SrMgBiH (P4/nmm)

SrMgBiH was derived from BaMgBiH (P4/nmm; itself a constructed crystal) by replacing Ba by Sr.

We optimised the atoms and lattice with plane-wave r2SCAN in our DFT code, keeping the symmetry. For comparison we relaxed it with the hybrid HSE06 (our DFT code), PBEsol (our DFT code) and the machine-learned potential SevenNet-l3i5.

Computing times, on virtual CPUs of a shared AMD EPYC server
Method | k-points | One run
r2SCAN (our DFT code) | 9×9×5 | 55 s on 1 CPU
PBEsol (our DFT code) | 9×9×5 | 42 s on 1 CPU
rSCAN (VASP) | 9×9×5 | not given
DD-r2SCANH (VASP) | 5×5×3 | not given
HSE06 (our DFT code) | 9×9×5 | 35 s on 8 CPUs
SevenNet-l3i5 | n/a | under 1 s on 1 CPU
One run is the wall time to compute the 8-atom cell from scratch, at fixed geometry with those k-points, plus any analysis of its bands, orbitals and charges, which differs between methods. One run of DD-r2SCANH (VASP) leaves out the run for its permittivity.

Spin-orbit coupling is left out of the properties listed below, though the crystal holds Bi.

The crystal is tetragonal (P4/nmm). Its primitive cell in extended XYZ format, in Å:
8
Lattice="4.56 0 0 0 4.56 0 0 0 9.3071" pbc="T T T"
H 0 0 4.654
H 2.28 2.28 4.654
Mg 0 0 0
Mg 2.28 2.28 0
Sr 2.28 0 3.497
Sr 0 2.28 5.81
Bi 2.28 0 7.456
Bi 0 2.28 1.851

Sr has 4 H at 2.56 Å.

Property | r2SCAN | HSE06 | PBEsol | SevenNet-l3i5
Band gap (eV) | 0.83 | 0.91 | 0.19 | n/a
Formation energy (eV/atom) | −0.730 | −0.691 | −0.630 | −0.569
Volume per atom (Å³) | 24.19 | 24.11 | 23.24 | 25.08
Bulk modulus (GPa) | n/a | 35 | 36 | 27
Harmonic-mean electron mass (m_e) | 0.339 | 0.321 | n/a | n/a
Harmonic-mean hole mass (m_e) | 0.28 | 0.26 | n/a | n/a
Shear modulus (GPa) | n/a | 24 | 26 | 10
Debye temperature from elasticity (K) | n/a | 239 | 245 | 159
Highest TO phonon at Γ (cm⁻¹) | 787 | 780 | 772 | 819

In r2SCAN the gap is indirect; the valence edge is mainly Bi p and H s; the conduction edge is mainly Sr s. The hybrid DD-r2SCANH in the program VASP disagrees on the band gap, giving 1.28 eV.

At 0 K, r2SCAN finds no imaginary vibration at the zone centre.